Relaxed point defects in HoHgNi (P-62m)

Each is one defect in a periodic cell, named by the atoms that it adds and removes. Nearby atoms may have rearranged, and its site needn't be the most stable one. Unless it was free, the lattice is the bulk crystal's, which may come from another functional.

One interstitial H atom (HHg12Ho12Ni12), relaxed in r2SCAN with the lattice free:
37
Lattice="-10.9478 -6.3208 -0.002 14.5904 12.6519 -3.7362 -25.5236 -31.6409 0.0003" pbc="T T T"
Ni -18.239 -23.248 -3.678
Ni -14.593 -21.136 -3.697
Hg -16.331 -19.03 -3.72
Hg -11.9 -17.367 -3.716
Ni -10.948 -14.814 -3.729
Hg -8.251 -14.366 -3.724
Hg -8.245 -11.031 -3.709
Ni -7.293 -8.479 -3.706
Hg -4.601 -8.032 -3.714
Hg -1.749 -6.386 -3.719
Hg -4.605 -4.7 -3.724
Hg -0.963 -1.686 -3.726
Hg 1.899 -0.053 -3.723
Ni 7.297 4.18 -3.724
Hg 2.675 4.64 -3.704
Hg 5.553 6.285 -3.706
Hg 9.975 7.944 -3.7
Ni -0.006 -4.263 -3.622
Ho -20.43 -22.813 -1.85
Ho -16.776 -21.566 -1.851
Ni -18.248 -19.019 -1.856
Ni -3.66 -6.361 -1.852
Ho -6.584 -6.334 -1.859
Ho 1.476 2.487 -1.853
Ho 5.091 3.728 -1.852
Ni -21.892 -25.347 -1.845
Ho -13.875 -19.003 -1.832
Ho -16.757 -16.486 -1.842
Ho -13.137 -15.259 -1.846
Ho -10.215 -12.738 -1.848
H -10.954 -10.587 -1.85
Ho -9.463 -8.871 -1.846
Ho -2.236 -3.818 -1.841
Ho -2.941 -0.045 -1.844
Ni -0.003 -0.034 -1.84
Ni -10.953 -10.585 -0.074
Ni -29.184 -29.57 -0.011
